Relaxed structures: Im-3m W(110) on I-42d CuInSe2(101)

10 cells of W(110) on 2 of CuInSe2(101), with [3-31] along [11-1]; the film is strained by +3.9% and +2.4% in the plane and −2.2% along its normal. The learned potential PET-MAD placed the film on the substrate, for up to three pairs of terminations. DFT then relaxed up to 6 Å on each side of the interface, with the rest of the substrate held and the rest of the film rigid, and the same atoms of each slab alone.

The strained slab of Im-3m W(110) alone (W60), relaxed in r2SCAN+rVV10:
60
Lattice="-2.893 6.4874 0 -8.6791 -6.4874 0 0 0 24" pbc="T T F"
W -8.728 -4.943 6.612
W -7.571 -2.348 6.612
W -4.388 -1.699 6.612
W -9.596 -0.401 6.612
W -6.413 0.247 6.612
W -3.231 0.896 6.612
W -8.439 2.193 6.612
W -5.256 2.842 6.612
W -2.074 3.491 6.612
W -4.099 5.437 6.612
W -7.138 -4.619 8.702
W -9.163 -2.673 8.702
W -5.98 -2.024 8.702
W -2.798 -1.376 8.702
W -11.188 -0.727 8.702
W -8.005 -0.078 8.702
W -4.823 0.57 8.702
W -1.641 1.219 8.702
W -6.848 2.517 8.702
W -3.666 3.166 8.702
W -8.729 -4.944 10.909
W -7.572 -2.349 10.909
W -4.39 -1.7 10.909
W -9.597 -0.402 10.909
W -6.415 0.246 10.909
W -3.233 0.895 10.909
W -8.44 2.192 10.909
W -5.258 2.841 10.909
W -2.075 3.49 10.909
W -4.101 5.436 10.909
W -7.139 -4.619 13.093
W -9.164 -2.673 13.093
W -5.981 -2.024 13.093
W -2.799 -1.375 13.093
W -11.189 -0.726 13.093
W -8.007 -0.078 13.093
W -4.824 0.571 13.093
W -1.642 1.22 13.093
W -6.849 2.517 13.093
W -3.667 3.166 13.093
W -8.727 -4.945 15.28
W -7.569 -2.35 15.28
W -4.387 -1.702 15.28
W -9.595 -0.404 15.28
W -6.412 0.245 15.28
W -3.23 0.893 15.28
W -8.437 2.191 15.28
W -5.255 2.839 15.28
W -2.073 3.488 15.28
W -4.098 5.434 15.28
W -7.13 -4.623 17.369
W -9.155 -2.677 17.369
W -5.973 -2.028 17.369
W -2.79 -1.38 17.369
W -11.18 -0.731 17.369
W -7.998 -0.082 17.369
W -4.816 0.566 17.369
W -1.633 1.215 17.369
W -6.841 2.513 17.369
W -3.658 3.161 17.369

The interface (Cu20In20Se40W60), relaxed in r2SCAN+rVV10:
140
Lattice="-2.893 6.4874 0 -8.6791 -6.4874 0 0 0 50.4" pbc="T T F"
Se -7.071 -4.429 6.59
Se -4.178 2.059 6.59
Cu -8.678 -5.808 7.364
Cu -5.785 0.68 7.364
Cu -8.384 -3.112 7.959
Cu -5.491 3.376 7.959
Se -7.375 -0.758 8.138
Se -1.589 -0.758 8.138
In -8.797 1.386 8.782
In -3.01 1.387 8.782
Se -10.034 -3.203 9.597
Se -7.141 3.284 9.597
In -5.808 -1.179 10.186
In -2.915 5.309 10.186
Se -10.117 0.802 10.988
Se -4.331 0.802 10.988
Cu -8.679 -3.834 11.48
Cu -5.786 2.654 11.48
Se -7.407 -1.889 12.128
Se -4.514 4.598 12.128
Cu -8.679 0.055 12.775
Cu -2.893 0.055 12.775
Se -7.233 1.921 13.266
Se -1.446 1.921 13.266
In -5.786 -2.544 14.07
In -2.893 3.944 14.07
Se -9.951 -0.599 14.717
Se -4.165 -0.599 14.717
In -8.679 -5.142 15.364
In -5.786 1.345 15.364
Se -7.233 -3.12 16.168
Se -4.34 3.367 16.168
Cu -8.679 -1.253 16.659
Cu -2.893 -1.253 16.659
Se -7.407 0.691 17.306
Se -1.621 0.691 17.306
Cu -5.786 -3.852 17.954
Cu -2.893 2.635 17.954
Se -10.126 -1.986 18.445
Se -4.34 -1.986 18.445
In -8.679 -6.451 19.249
In -5.786 0.037 19.249
Se -7.058 -4.506 19.896
Se -4.165 1.981 19.896
In -8.679 -2.562 20.543
In -5.786 3.925 20.543
Se -7.233 -0.54 21.347
Se -1.446 -0.54 21.347
Cu -8.679 1.327 21.838
Cu -2.893 1.327 21.838
Se -4.514 -3.216 22.485
Se -1.621 3.271 22.485
Cu -5.786 -1.272 23.133
Cu -2.893 5.216 23.133
Se -10.126 0.595 23.624
Se -4.34 0.595 23.624
In -8.679 -3.87 24.427
In -5.786 2.617 24.427
Se -7.058 -1.926 25.075
Se -4.165 4.561 25.075
In -8.679 0.018 25.722
In -2.893 0.018 25.722
Se -7.25 2.078 26.529
Se -1.469 2.052 26.495
Cu -2.819 3.973 26.948
Cu -5.725 -2.454 27.09
Se -10.202 -0.67 27.676
Cu -8.284 -5.072 27.783
Se -4.284 -0.679 27.882
Cu -5.609 1.256 28.023
Se -4.321 3.259 28.617
Se -7.359 -3.145 28.711
In -7.907 -0.344 29.324
In -2.761 -1.483 30.307
In -6.659 -4.412 30.826
In -3.204 2.521 30.779
Se -0.94 0.768 31.03
Se -10.324 -1.585 31.101
Se -5.73 -1.347 31.169
Se -6.339 2.056 31.154
W -3.84 -1.623 32.999
W -3.56 5.45 32.982
W -8.222 -4.876 33.117
W -7.029 -2.339 33.103
W -9.07 -0.39 33.062
W -5.893 0.299 33.1
W -2.651 0.904 33.079
W -7.898 2.133 33.141
W -4.756 2.867 33.07
W -10.147 -3.01 33.152
W -5.455 -2.01 35.216
W -2.265 -1.365 35.216
W -10.653 -0.72 35.191
W -7.475 -0.068 35.238
W -4.291 0.582 35.226
W -1.119 1.202 35.245
W -6.317 2.548 35.247
W -3.13 3.187 35.227
W -6.619 -4.615 35.27
W -8.633 -2.662 35.261
W -8.197 -4.942 37.427
W -10.223 -2.988 37.415
W -7.032 -2.34 37.433
W -3.854 -1.69 37.417
W -9.068 -0.395 37.428
W -5.878 0.252 37.411
W -2.7 0.904 37.424
W -7.904 2.203 37.427
W -4.726 2.851 37.427
W -3.572 5.442 37.414
W -6.608 -4.614 39.609
W -8.633 -2.667 39.609
W -5.45 -2.019 39.609
W -2.268 -1.37 39.609
W -10.658 -0.721 39.609
W -7.476 -0.073 39.609
W -4.293 0.576 39.609
W -1.111 1.225 39.609
W -6.318 2.522 39.609
W -3.136 3.171 39.609
W -8.196 -4.94 41.797
W -10.221 -2.994 41.797
W -7.038 -2.345 41.797
W -3.856 -1.697 41.797
W -9.064 -0.399 41.797
W -5.881 0.249 41.797
W -2.699 0.898 41.797
W -7.906 2.196 41.797
W -4.724 2.845 41.797
W -3.567 5.439 41.797
W -6.599 -4.618 43.885
W -8.624 -2.672 43.885
W -5.442 -2.023 43.885
W -2.259 -1.375 43.885
W -10.649 -0.726 43.885
W -7.467 -0.077 43.885
W -4.285 0.572 43.885
W -1.102 1.22 43.885
W -6.31 2.518 43.885
W -3.127 3.166 43.885
